Relaxed structures from a DFT study of the Σ33 (714)[11-2] symmetric tilt grain boundary in fcc Cu

They can include metastable forms and reference structures, such as a clean host or a free molecule. Learned potentials proposed many of the starting structures, and made any amorphous part.

One form of the boundary (Cu108), relaxed in r2SCAN:
108
Lattice="4.3793 0 0 0 11.8591 0 0 0 24.3483" pbc="T T T"
Cu 2.216 4.865 0.133
Cu 2.918 0.546 0.355
Cu 3.601 8.06 0.505
Cu 0.046 3.809 0.782
Cu 0.735 11.317 0.902
Cu 1.44 6.972 1.185
Cu 2.218 2.723 1.499
Cu 2.874 10.221 1.633
Cu 3.669 5.942 1.886
Cu 0.045 1.652 2.035
Cu 0.715 9.122 2.166
Cu 1.498 4.858 2.617
Cu 2.16 0.557 2.796
Cu 2.834 8.038 2.944
Cu 3.729 3.809 3.184
Cu 0.009 11.322 3.225
Cu 0.75 6.945 3.708
Cu 1.486 2.767 4.035
Cu 2.107 10.261 4.133
Cu 3.731 1.601 4.348
Cu 2.987 5.933 4.32
Cu 4.338 9.127 4.397
Cu 1.611 0.657 5.52
Cu 3.186 3.748 5.52
Cu 0.899 5.052 5.52
Cu 2.182 8.081 5.52
Cu 3.861 11.282 5.52
Cu 4.338 9.127 6.642
Cu 3.731 1.601 6.691
Cu 2.987 5.933 6.719
Cu 2.107 10.261 6.906
Cu 1.486 2.767 7.004
Cu 0.75 6.945 7.331
Cu 0.009 11.322 7.814
Cu 3.729 3.809 7.855
Cu 2.834 8.038 8.095
Cu 2.16 0.557 8.243
Cu 1.498 4.858 8.422
Cu 0.715 9.122 8.873
Cu 0.045 1.652 9.004
Cu 3.669 5.942 9.153
Cu 2.874 10.221 9.406
Cu 2.218 2.723 9.54
Cu 1.44 6.972 9.854
Cu 0.735 11.317 10.137
Cu 0.046 3.809 10.257
Cu 3.601 8.06 10.534
Cu 2.918 0.546 10.684
Cu 2.216 4.865 10.906
Cu 1.433 9.137 11.238
Cu 0.766 1.639 11.384
Cu 0 5.93 11.607
Cu 3.613 10.22 11.829
Cu 2.946 2.722 11.975
Cu 2.163 6.994 12.308
Cu 1.461 11.313 12.529
Cu 0.778 3.799 12.679
Cu 4.333 8.051 12.956
Cu 3.645 0.542 13.076
Cu 2.939 4.887 13.359
Cu 2.161 9.136 13.673
Cu 1.505 1.638 13.807
Cu 0.71 5.917 14.06
Cu 4.335 10.207 14.209
Cu 3.664 2.737 14.34
Cu 2.881 7.001 14.791
Cu 2.219 11.302 14.971
Cu 1.546 3.821 15.118
Cu 4.37 0.537 15.4
Cu 0.65 8.05 15.358
Cu 3.629 4.914 15.882
Cu 2.893 9.092 16.209
Cu 2.273 1.598 16.308
Cu 1.392 5.926 16.494
Cu 0.648 10.258 16.522
Cu 0.042 2.732 16.571
Cu 0.518 0.577 17.694
Cu 2.197 3.778 17.694
Cu 3.481 6.807 17.694
Cu 1.193 8.111 17.694
Cu 2.768 11.202 17.694
Cu 0.042 2.732 18.816
Cu 1.392 5.926 18.894
Cu 0.648 10.258 18.865
Cu 2.273 1.598 19.08
Cu 2.893 9.092 19.178
Cu 3.629 4.914 19.506
Cu 4.37 0.537 19.988
Cu 0.65 8.05 20.029
Cu 1.546 3.821 20.269
Cu 2.219 11.302 20.417
Cu 2.881 7.001 20.596
Cu 3.664 2.737 21.047
Cu 4.335 10.207 21.178
Cu 0.71 5.917 21.327
Cu 1.505 1.638 21.58
Cu 2.161 9.136 21.715
Cu 2.939 4.887 22.028
Cu 3.645 0.542 22.311
Cu 4.333 8.051 22.431
Cu 0.778 3.799 22.708
Cu 1.461 11.313 22.858
Cu 2.163 6.994 23.08
Cu 2.946 2.722 23.412
Cu 3.613 10.22 23.559
Cu 0 5.93 23.781
Cu 0.766 1.639 24.003
Cu 1.433 9.137 24.149

One form of the boundary (Cu108), relaxed in r2SCAN:
108
Lattice="4.3793 0 0 0 11.8591 0 0 0 24.4254" pbc="T T T"
Cu 3.666 6.755 0.11
Cu 4.365 2.415 0.349
Cu 0.718 9.97 0.556
Cu 1.49 5.679 0.734
Cu 2.185 1.328 0.946
Cu 2.923 8.891 1.219
Cu 3.661 4.582 1.433
Cu 4.339 0.249 1.681
Cu 0.749 7.84 1.86
Cu 1.489 3.499 2.013
Cu 2.195 11.035 2.305
Cu 2.941 6.737 2.549
Cu 3.622 2.396 2.778
Cu 4.35 9.999 3.007
Cu 0.778 5.674 3.108
Cu 1.453 1.316 3.29
Cu 2.199 8.887 3.678
Cu 2.945 4.535 3.873
Cu 0.812 3.512 4.326
Cu 0.033 7.82 4.262
Cu 3.655 0.55 4.556
Cu 1.427 11.074 4.641
Cu 2.197 6.668 4.999
Cu 0.09 5.577 5.43
Cu 3.687 9.964 5.469
Cu 1.561 1.661 5.613
Cu 3.647 2.95 6.066
Cu 1.458 8.879 6.127
Cu 3.751 7.591 6.581
Cu 1.497 4.035 6.725
Cu 2.28 11.507 6.764
Cu 0.007 0.738 7.195
Cu 3.617 5.145 7.552
Cu 1.465 6.479 7.638
Cu 2.222 1.89 7.932
Cu 3.001 9.442 7.868
Cu 0.755 10.465 8.321
Cu 0.01 2.958 8.516
Cu 3.642 7.245 8.904
Cu 2.968 11.604 9.086
Cu 2.16 4.069 9.187
Cu 1.433 8.326 9.416
Cu 0.751 0.807 9.645
Cu 0.005 5.105 9.889
Cu 3.679 9.429 10.181
Cu 2.938 1.911 10.334
Cu 2.149 6.179 10.513
Cu 1.472 10.511 10.761
Cu 0.734 2.962 10.975
Cu 4.374 7.258 11.247
Cu 3.68 11.608 11.46
Cu 2.907 4.04 11.638
Cu 2.175 8.344 11.845
Cu 1.476 0.825 12.084
Cu 0.714 5.104 12.322
Cu 0.014 9.445 12.561
Cu 3.662 1.889 12.768
Cu 2.889 6.18 12.946
Cu 2.195 10.531 13.159
Cu 1.456 2.968 13.432
Cu 0.718 7.278 13.645
Cu 0.041 11.61 13.894
Cu 3.631 4.019 14.073
Cu 2.89 8.36 14.225
Cu 2.185 0.824 14.517
Cu 1.438 5.122 14.761
Cu 0.757 9.463 14.99
Cu 0.029 1.86 15.219
Cu 3.601 6.185 15.32
Cu 2.926 10.543 15.503
Cu 2.18 2.972 15.891
Cu 1.435 7.324 16.085
Cu 4.347 4.039 16.474
Cu 3.567 8.347 16.538
Cu 0.725 11.309 16.769
Cu 2.952 0.785 16.854
Cu 2.183 5.192 17.211
Cu 4.289 6.282 17.642
Cu 0.692 1.895 17.682
Cu 2.818 10.198 17.825
Cu 2.921 2.98 18.34
Cu 0.732 8.909 18.279
Cu 0.628 4.268 18.794
Cu 2.882 7.824 18.937
Cu 2.1 0.352 18.977
Cu 4.372 11.121 19.408
Cu 0.763 6.714 19.765
Cu 2.914 5.38 19.851
Cu 1.378 2.418 20.081
Cu 2.157 9.969 20.145
Cu 3.624 1.394 20.534
Cu 4.37 8.902 20.728
Cu 0.737 4.614 21.116
Cu 1.412 0.255 21.299
Cu 2.219 7.79 21.4
Cu 2.946 3.533 21.629
Cu 3.628 11.052 21.858
Cu 4.374 6.754 22.102
Cu 0.7 2.43 22.394
Cu 1.441 9.948 22.546
Cu 2.23 5.68 22.726
Cu 2.908 1.348 22.974
Cu 3.645 8.897 23.187
Cu 0.005 4.601 23.46
Cu 0.7 0.251 23.673
Cu 1.472 7.819 23.851
Cu 2.204 3.515 24.058
Cu 2.903 11.034 24.297

One form of the boundary (Cu220), relaxed in r2SCAN:
220
Lattice="8.7585 0 0 4.3793 11.8591 0 0 0 24.7906" pbc="T T T"
Cu 12.414 10.217 0.191
Cu 8.02 10.263 0.19
Cu 4.374 5.904 0.382
Cu 8.764 5.955 0.396
Cu 0.724 1.642 0.587
Cu 5.118 1.596 0.588
Cu 5.845 9.19 0.805
Cu 10.239 9.155 0.826
Cu 6.582 4.84 1.018
Cu 2.183 4.849 1.055
Cu 7.309 0.518 1.304
Cu 2.912 0.553 1.29
Cu 3.637 8.056 1.518
Cu 8.027 8.11 1.5
Cu 4.376 3.741 1.677
Cu 8.745 3.803 1.722
Cu 9.515 11.309 1.908
Cu 5.126 11.362 1.909
Cu 5.85 7.011 2.084
Cu 10.214 6.979 2.182
Cu 2.166 2.691 2.385
Cu 6.591 2.664 2.382
Cu 7.295 10.276 2.631
Cu 11.677 10.217 2.655
Cu 3.633 5.882 2.831
Cu 8.031 5.962 2.845
Cu 4.405 1.599 2.995
Cu 8.781 1.678 3.047
Cu 9.516 9.139 3.204
Cu 5.133 9.194 3.16
Cu 5.9 4.824 3.314
Cu 10.181 4.819 3.518
Cu 6.584 0.517 3.76
Cu 2.181 0.594 3.783
Cu 7.274 8.1 3.919
Cu 11.601 8.018 3.997
Cu 3.612 3.697 4.072
Cu 8.048 3.838 4.233
Cu 8.804 11.328 4.27
Cu 4.425 11.358 4.271
Cu 5.159 7.037 4.379
Cu 9.458 6.924 4.694
Cu 5.873 2.645 4.806
Cu 1.469 2.776 5.013
Cu 6.543 10.318 5.153
Cu 10.905 10.278 5.191
Cu 2.79 5.813 5.291
Cu 7.303 5.985 5.341
Cu 3.741 1.59 5.395
Cu 8.101 1.63 5.403
Cu 4.389 9.174 5.43
Cu 5.118 4.868 5.477
Cu 8.763 9.124 5.455
Cu 1.635 0.714 6.587
Cu 6.007 0.725 6.587
Cu 3.148 3.708 6.587
Cu 7.227 3.749 6.587
Cu 9.462 4.969 6.587
Cu 4.431 7.015 6.587
Cu 10.889 8.059 6.587
Cu 6.64 8.171 6.587
Cu 8.296 11.28 6.587
Cu 12.653 11.316 6.587
Cu 5.118 4.868 7.697
Cu 8.763 9.124 7.719
Cu 4.389 9.174 7.744
Cu 3.741 1.59 7.778
Cu 8.101 1.63 7.771
Cu 7.303 5.985 7.832
Cu 2.79 5.813 7.882
Cu 6.543 10.318 8.021
Cu 10.905 10.278 7.983
Cu 1.469 2.776 8.161
Cu 5.873 2.645 8.368
Cu 9.458 6.924 8.48
Cu 5.159 7.037 8.795
Cu 8.048 3.838 8.941
Cu 8.804 11.328 8.903
Cu 4.425 11.358 8.902
Cu 3.612 3.697 9.102
Cu 11.601 8.018 9.176
Cu 7.274 8.1 9.254
Cu 6.584 0.517 9.413
Cu 2.181 0.594 9.391
Cu 10.181 4.819 9.656
Cu 5.9 4.824 9.859
Cu 9.516 9.139 9.97
Cu 5.133 9.194 10.014
Cu 8.781 1.678 10.127
Cu 4.405 1.599 10.179
Cu 3.633 5.882 10.342
Cu 8.031 5.962 10.328
Cu 11.677 10.217 10.519
Cu 7.295 10.276 10.543
Cu 2.166 2.691 10.788
Cu 6.591 2.664 10.792
Cu 10.214 6.979 10.992
Cu 5.85 7.011 11.09
Cu 9.515 11.309 11.266
Cu 5.126 11.362 11.265
Cu 4.376 3.741 11.497
Cu 8.745 3.803 11.452
Cu 3.637 8.056 11.656
Cu 8.027 8.11 11.673
Cu 7.309 0.518 11.87
Cu 2.912 0.553 11.884
Cu 2.183 4.849 12.119
Cu 6.582 4.84 12.156
Cu 10.239 9.155 12.347
Cu 5.845 9.19 12.369
Cu 0.724 1.642 12.586
Cu 5.118 1.596 12.586
Cu 4.374 5.904 12.791
Cu 8.764 5.955 12.778
Cu 12.414 10.217 12.983
Cu 8.02 10.263 12.983
Cu 2.899 2.704 13.222
Cu 7.292 2.669 13.2
Cu 6.555 7.02 13.413
Cu 10.955 7.01 13.45
Cu 5.828 11.342 13.699
Cu 10.225 11.306 13.685
Cu 5.111 3.749 13.896
Cu 9.501 3.803 13.913
Cu 4.392 8.056 14.117
Cu 8.762 8.118 14.072
Cu 3.623 0.55 14.303
Cu 8.012 0.497 14.304
Cu 7.288 4.848 14.479
Cu 2.924 4.88 14.577
Cu 6.546 9.195 14.777
Cu 10.972 9.168 14.78
Cu 1.461 1.642 15.05
Cu 5.843 1.583 15.026
Cu 5.107 5.897 15.241
Cu 9.505 5.977 15.227
Cu 4.356 10.181 15.442
Cu 8.732 10.26 15.39
Cu 3.621 2.72 15.599
Cu 8.005 2.665 15.555
Cu 7.238 7.035 15.71
Cu 2.956 7.04 15.913
Cu 6.554 11.342 16.156
Cu 10.956 11.265 16.178
Cu 5.864 3.759 16.315
Cu 1.537 3.841 16.393
Cu 9.526 8.162 16.467
Cu 5.09 8.021 16.628
Cu 4.334 0.531 16.666
Cu 8.713 0.501 16.667
Cu 7.979 4.822 16.774
Cu 3.68 4.935 17.089
Cu 7.265 9.214 17.201
Cu 11.669 9.083 17.408
Cu 6.595 1.542 17.548
Cu 2.232 1.582 17.586
Cu 5.835 5.874 17.737
Cu 10.348 6.046 17.687
Cu 8.748 2.685 17.825
Cu 5.037 10.229 17.798
Cu 9.397 10.269 17.791
Cu 4.375 2.735 17.85
Cu 8.02 6.991 17.872
Cu 0.485 0.543 18.982
Cu 4.842 0.579 18.982
Cu 6.498 3.688 18.982
Cu 2.249 3.8 18.982
Cu 8.707 4.844 18.982
Cu 3.676 6.891 18.982
Cu 5.911 8.11 18.982
Cu 9.99 8.151 18.982
Cu 7.131 11.134 18.982
Cu 11.503 11.146 18.982
Cu 4.375 2.735 20.114
Cu 8.748 2.685 20.139
Cu 8.02 6.991 20.092
Cu 5.835 5.874 20.228
Cu 5.037 10.229 20.166
Cu 9.397 10.269 20.174
Cu 10.348 6.046 20.277
Cu 6.595 1.542 20.416
Cu 2.232 1.582 20.378
Cu 11.669 9.083 20.556
Cu 7.265 9.214 20.763
Cu 3.68 4.935 20.875
Cu 7.979 4.822 21.19
Cu 4.334 0.531 21.299
Cu 8.713 0.501 21.298
Cu 5.09 8.021 21.336
Cu 9.526 8.162 21.497
Cu 1.537 3.841 21.572
Cu 5.864 3.759 21.65
Cu 6.554 11.342 21.808
Cu 10.956 11.265 21.786
Cu 2.956 7.04 22.051
Cu 7.238 7.035 22.255
Cu 3.621 2.72 22.365
Cu 8.005 2.665 22.409
Cu 4.356 10.181 22.522
Cu 8.732 10.26 22.574
Cu 5.107 5.897 22.724
Cu 9.505 5.977 22.737
Cu 1.461 1.642 22.914
Cu 5.843 1.583 22.938
Cu 6.546 9.195 23.187
Cu 10.972 9.168 23.184
Cu 2.924 4.88 23.387
Cu 7.288 4.848 23.485
Cu 3.623 0.55 23.661
Cu 8.012 0.497 23.66
Cu 4.392 8.056 23.847
Cu 8.762 8.118 23.892
Cu 5.111 3.749 24.068
Cu 9.501 3.803 24.051
Cu 5.828 11.342 24.265
Cu 10.225 11.306 24.279
Cu 10.955 7.01 24.514
Cu 6.555 7.02 24.551
Cu 2.899 2.704 24.743
Cu 7.292 2.669 24.764

One form of the boundary (Cu106), relaxed in r2SCAN:
106
Lattice="4.3793 0 0 0 11.8591 0 0 0 23.8889" pbc="T T T"
Cu 3.68 8.109 0.196
Cu 4.368 3.763 0.274
Cu 0.732 11.297 0.561
Cu 1.496 7.013 0.789
Cu 2.172 2.679 0.985
Cu 2.933 10.241 1.284
Cu 3.655 5.925 1.407
Cu 0.009 1.616 1.584
Cu 0.776 9.161 2.012
Cu 1.451 4.784 2.094
Cu 2.137 0.545 2.308
Cu 3.663 3.749 2.656
Cu 2.986 8.119 2.678
Cu 0.025 11.342 2.967
Cu 0.822 6.902 3.127
Cu 1.384 2.73 3.579
Cu 2.235 10.367 3.732
Cu 2.962 5.835 3.772
Cu 3.601 1.567 3.859
Cu 1.37 0.554 4.993
Cu 3.149 3.704 4.993
Cu 0.849 5.051 4.993
Cu 3.992 7.645 4.993
Cu 1.825 8.299 4.993
Cu 0.025 10.023 4.993
Cu 3.601 1.567 6.127
Cu 2.962 5.835 6.214
Cu 2.235 10.367 6.254
Cu 1.384 2.73 6.407
Cu 0.822 6.902 6.859
Cu 0.025 11.342 7.019
Cu 3.663 3.749 7.33
Cu 2.986 8.119 7.308
Cu 2.137 0.545 7.678
Cu 1.451 4.784 7.892
Cu 0.776 9.161 7.974
Cu 0.009 1.616 8.402
Cu 3.655 5.925 8.578
Cu 2.933 10.241 8.702
Cu 2.172 2.679 9
Cu 1.496 7.013 9.197
Cu 0.732 11.297 9.425
Cu 4.368 3.763 9.712
Cu 3.68 8.109 9.79
Cu 2.911 0.535 10.092
Cu 2.173 4.838 10.327
Cu 1.481 9.171 10.476
Cu 0.731 1.613 10.783
Cu 0 5.93 10.965
Cu 3.649 10.247 11.147
Cu 2.898 2.688 11.454
Cu 2.207 7.021 11.603
Cu 1.468 11.325 11.838
Cu 0.699 3.75 12.14
Cu 0.011 8.096 12.218
Cu 3.647 0.562 12.505
Cu 2.883 4.846 12.733
Cu 2.207 9.18 12.93
Cu 1.446 1.618 13.229
Cu 0.724 5.934 13.352
Cu 4.37 10.243 13.528
Cu 3.604 2.698 13.956
Cu 2.928 7.075 14.038
Cu 2.242 11.314 14.252
Cu 1.394 3.74 14.622
Cu 0.716 8.11 14.6
Cu 4.354 0.517 14.911
Cu 3.557 4.957 15.072
Cu 2.996 9.129 15.524
Cu 2.145 1.492 15.676
Cu 1.417 6.024 15.716
Cu 0.778 10.292 15.803
Cu 4.354 1.836 16.937
Cu 2.554 3.56 16.937
Cu 0.388 4.214 16.937
Cu 3.531 6.808 16.937
Cu 1.231 8.155 16.937
Cu 3.009 11.305 16.937
Cu 0.778 10.292 18.071
Cu 2.145 1.492 18.198
Cu 1.417 6.024 18.158
Cu 2.996 9.129 18.351
Cu 3.557 4.957 18.803
Cu 4.354 0.517 18.964
Cu 1.394 3.74 19.252
Cu 0.716 8.11 19.275
Cu 2.242 11.314 19.622
Cu 2.928 7.075 19.836
Cu 3.604 2.698 19.918
Cu 4.37 10.243 20.347
Cu 0.724 5.934 20.523
Cu 1.446 1.618 20.646
Cu 2.207 9.18 20.945
Cu 2.883 4.846 21.141
Cu 3.647 0.562 21.37
Cu 0.699 3.75 21.734
Cu 0.011 8.096 21.656
Cu 1.468 11.325 22.037
Cu 2.207 7.021 22.271
Cu 2.898 2.688 22.421
Cu 3.649 10.247 22.728
Cu 0 5.93 22.91
Cu 0.731 1.613 23.092
Cu 1.481 9.171 23.398
Cu 2.173 4.838 23.548
Cu 2.911 0.535 23.782

The cleaved cell (Cu108), relaxed in r2SCAN:
108
Lattice="4.3793 0 0 0 11.8591 0 0 0 37.3483" pbc="T T F"
Cu 0.018 9.172 6.931
Cu 3.665 1.621 7.141
Cu 2.947 5.962 7.313
Cu 2.204 10.239 7.483
Cu 1.479 2.69 7.688
Cu 0.744 7.012 7.875
Cu 0.008 11.323 8.077
Cu 3.67 3.792 8.26
Cu 2.909 8.081 8.497
Cu 2.177 0.518 8.711
Cu 1.468 4.851 8.9
Cu 0.75 9.158 9.219
Cu 0.029 1.611 9.419
Cu 3.679 5.927 9.615
Cu 2.929 10.241 9.868
Cu 2.221 2.711 10.053
Cu 1.48 7.008 10.295
Cu 0.741 11.32 10.528
Cu 0.04 3.791 10.703
Cu 3.65 8.082 10.951
Cu 2.927 0.545 11.149
Cu 2.222 4.875 11.363
Cu 1.459 9.16 11.636
Cu 0.761 1.63 11.822
Cu 0.024 5.938 12.033
Cu 3.645 10.229 12.275
Cu 2.956 2.726 12.444
Cu 2.199 7.017 12.74
Cu 1.478 11.318 12.959
Cu 0.794 3.804 13.125
Cu 4.372 8.063 13.383
Cu 3.662 0.543 13.53
Cu 2.969 4.899 13.799
Cu 2.192 9.146 14.094
Cu 1.522 1.64 14.246
Cu 0.745 5.93 14.485
Cu 4.366 10.21 14.653
Cu 3.688 2.74 14.79
Cu 2.92 7.012 15.222
Cu 2.246 11.305 15.401
Cu 1.577 3.832 15.554
Cu 0.021 0.535 15.84
Cu 0.692 8.055 15.788
Cu 3.668 4.922 16.317
Cu 2.935 9.098 16.639
Cu 2.314 1.602 16.742
Cu 1.433 5.933 16.923
Cu 0.086 2.734 17.009
Cu 0.693 10.256 16.959
Cu 0.568 0.573 18.124
Cu 2.232 3.779 18.13
Cu 1.238 8.107 18.128
Cu 2.811 11.203 18.144
Cu 3.519 6.811 18.15
Cu 0.069 2.728 19.25
Cu 1.416 5.925 19.325
Cu 0.675 10.249 19.294
Cu 2.292 1.605 19.518
Cu 2.915 9.095 19.626
Cu 3.652 4.914 19.942
Cu 4.376 0.528 20.402
Cu 0.666 8.047 20.463
Cu 1.556 3.831 20.709
Cu 2.221 11.305 20.857
Cu 2.895 7.005 21.039
Cu 3.664 2.737 21.47
Cu 4.339 10.204 21.604
Cu 0.723 5.927 21.767
Cu 1.493 1.637 22.006
Cu 2.163 9.143 22.157
Cu 2.944 4.897 22.461
Cu 3.634 0.539 22.716
Cu 4.345 8.06 22.873
Cu 0.765 3.8 23.139
Cu 1.447 11.314 23.299
Cu 2.175 7.017 23.522
Cu 2.927 2.72 23.814
Cu 3.615 10.226 23.983
Cu 0.006 5.944 24.217
Cu 0.735 1.628 24.426
Cu 1.433 9.16 24.61
Cu 2.202 4.88 24.886
Cu 2.903 0.54 25.094
Cu 3.624 8.083 25.304
Cu 0.005 3.791 25.551
Cu 0.706 11.317 25.728
Cu 1.448 7.02 25.973
Cu 2.181 2.709 26.212
Cu 2.887 10.235 26.401
Cu 3.651 5.945 26.646
Cu 4.371 1.624 26.845
Cu 0.71 9.156 27.048
Cu 1.464 4.869 27.297
Cu 2.174 0.54 27.493
Cu 2.909 8.076 27.728
Cu 3.652 3.774 27.95
Cu 4.367 11.313 28.133
Cu 0.705 7.006 28.443
Cu 1.424 2.682 28.655
Cu 2.143 10.23 28.848
Cu 2.912 5.95 29.094
Cu 3.629 1.622 29.286
Cu 4.354 9.16 29.469
Cu 0.725 4.856 29.671
Cu 1.44 0.532 29.871
Cu 2.179 8.117 30.036
Cu 2.913 3.787 30.227
Cu 3.631 11.32 30.417

The cleaved cell (Cu108), relaxed in r2SCAN:
108
Lattice="4.3793 0 0 0 11.8591 0 0 0 37.3483" pbc="T T F"
Cu 3.629 9.26 6.509
Cu 1.453 10.241 7.072
Cu 0.735 2.716 7.35
Cu 3.665 11.353 7.672
Cu 2.931 3.772 7.91
Cu 2.167 8.08 8.08
Cu 1.466 0.551 8.284
Cu 0.756 4.876 8.491
Cu 0.003 9.123 8.746
Cu 3.639 1.603 8.924
Cu 2.941 5.95 9.103
Cu 2.194 10.243 9.413
Cu 1.483 2.695 9.622
Cu 0.736 6.992 9.767
Cu 0.009 11.322 10.069
Cu 3.684 3.798 10.26
Cu 2.919 8.064 10.466
Cu 2.203 0.537 10.712
Cu 1.494 4.881 10.906
Cu 0.725 9.149 11.146
Cu 0.02 1.626 11.365
Cu 3.68 5.947 11.562
Cu 2.917 10.227 11.811
Cu 2.219 2.712 11.999
Cu 1.475 7.018 12.239
Cu 0.737 11.313 12.48
Cu 0.045 3.794 12.665
Cu 3.65 8.079 12.905
Cu 2.936 0.536 13.111
Cu 2.236 4.878 13.319
Cu 1.458 9.155 13.586
Cu 0.768 1.624 13.783
Cu 0.034 5.938 13.994
Cu 3.643 10.22 14.224
Cu 2.959 2.715 14.388
Cu 2.2 7.011 14.686
Cu 1.475 11.309 14.91
Cu 0.799 3.799 15.075
Cu 4.371 8.056 15.331
Cu 3.663 0.532 15.482
Cu 2.973 4.89 15.749
Cu 2.191 9.139 16.043
Cu 1.529 1.632 16.203
Cu 0.75 5.92 16.443
Cu 4.365 10.199 16.601
Cu 3.696 2.731 16.734
Cu 2.924 6.997 17.17
Cu 2.251 11.296 17.362
Cu 1.588 3.823 17.504
Cu 0.695 8.043 17.738
Cu 0.026 0.525 17.79
Cu 3.677 4.908 18.276
Cu 2.933 9.08 18.583
Cu 2.323 1.591 18.705
Cu 1.439 5.919 18.882
Cu 0.689 10.241 18.904
Cu 0.099 2.72 18.954
Cu 0.562 0.56 20.07
Cu 2.232 3.769 20.081
Cu 3.52 6.795 20.085
Cu 1.235 8.097 20.075
Cu 2.806 11.187 20.087
Cu 0.046 2.718 21.195
Cu 0.665 10.236 21.242
Cu 1.413 5.916 21.286
Cu 2.273 1.591 21.478
Cu 2.907 9.082 21.582
Cu 3.645 4.904 21.909
Cu 4.362 0.513 22.346
Cu 0.666 8.036 22.413
Cu 1.543 3.814 22.653
Cu 2.21 11.286 22.804
Cu 2.895 6.995 22.994
Cu 3.654 2.716 23.418
Cu 4.336 10.19 23.55
Cu 0.722 5.915 23.727
Cu 1.483 1.616 23.952
Cu 2.167 9.129 24.115
Cu 2.939 4.88 24.41
Cu 3.626 0.519 24.662
Cu 4.352 8.05 24.826
Cu 0.757 3.78 25.079
Cu 1.439 11.297 25.252
Cu 2.177 7.001 25.477
Cu 2.911 2.695 25.764
Cu 3.614 10.209 25.94
Cu 4.376 5.924 26.175
Cu 0.718 1.598 26.381
Cu 1.441 9.146 26.575
Cu 2.185 4.853 26.84
Cu 2.899 0.507 27.043
Cu 3.635 8.08 27.256
Cu 0.001 3.756 27.487
Cu 0.712 11.28 27.68
Cu 1.461 7.009 27.909
Cu 2.182 2.669 28.142
Cu 2.876 10.203 28.403
Cu 3.653 5.91 28.568
Cu 4.337 1.589 28.84
Cu 0.715 9.15 29.042
Cu 1.427 4.823 29.285
Cu 2.155 0.506 29.444
Cu 2.917 8.088 29.679
Cu 3.629 3.751 29.893
Cu 4.358 11.307 29.987
Cu 0.725 6.994 30.272
Cu 1.451 2.675 30.43
Cu 2.917 5.931 30.839
